Computed properties of Zn2Ga2S2Se3 (P-3m1)

Zn2Ga2S2Se3 was derived from Mg2Al2S2Se3 (P-3m1; itself a constructed crystal) by replacing Mg by Zn, then replacing Al by Ga.

Method
The geometry is from rev-vdW-DF2 (VASP, 450 eV cutoff) under symmetry constraints. Values from the hybrid HSE06+D3(BJ) (VASP) and the machine-learned potential PET-MAD-S 1.6+D3(BJ) follow a separate relaxation.

Computing times, on virtual CPUs of a shared Intel Xeon server
Method | k-points | One run
rev-vdW-DF2 (VASP) | 8×8×2 | 2.3 min on 1 CPU
SCAN+rVV10 (VASP) | 8×8×2 | 4.2 min on 6 CPUs
r2SCANh (VASP) | 5×5×1 | 3.6 min on 6 CPUs
HSE06+D3(BJ) (VASP) | 4×4×1 | 90 s on 8 CPUs
PET-MAD-S 1.6+D3(BJ) | n/a | under 1 s on 1 CPU
One run is the wall time to compute the 9-atom cell from scratch, at fixed geometry with those k-points, plus any analysis of its bands, orbitals and charges, which differs between methods. Semilocal runs correct the energies, forces and stresses of HSE06+D3(BJ) (VASP) for a coarse k-mesh, and a single run's time leaves them out.

A machine-learned potential finds that this structure, once disturbed, distorts and gains at least 6 meV per atom. The formation energy's elemental references include the S8 molecule. HSE06+D3(BJ) (VASP): In tests on layered crystals, this functional made a layer's own lattice about 1% too small, and put the layers about 3% too close. The HSE06+D3(BJ) k-mesh is coarse, which can put its gap about 0.05 eV off.

Structure
The crystal is trigonal (P-3m1). Its primitive cell in POSCAR format:
Zn2Ga2S2Se3
1.0
3.7963 0 0
-1.8981 3.2877 0
0 0 15.5249
Zn Ga S Se
2 2 2 3
Direct
0.3333 0.6667 0.1021
0.6667 0.3333 0.8979
0.3333 0.6667 0.6783
0.6667 0.3333 0.3217
0.3333 0.6667 0.8211
0.6667 0.3333 0.1789
0 0 0
0.3333 0.6667 0.396
0.6667 0.3333 0.604

Stability
At 0 K, rev-vdW-DF2 finds it unstable, with imaginary vibration at the zone centre (down to 63i cm⁻¹).

Properties
Method | Band gap (eV) | Formation energy (eV/atom) | Volume per atom (Å³) | Bulk modulus (GPa)
rev-vdW-DF2 | 0.30 | −0.617 | 21.53 | 42
HSE06+D3(BJ) | 1.45 | −0.755 | 20.44 | n/a
PET-MAD-S 1.6+D3(BJ) | n/a | −0.760 | 21.03 | 45

In rev-vdW-DF2 the gap is direct; the valence edge is mainly Se p; the conduction edge is mainly Ga s and Se s.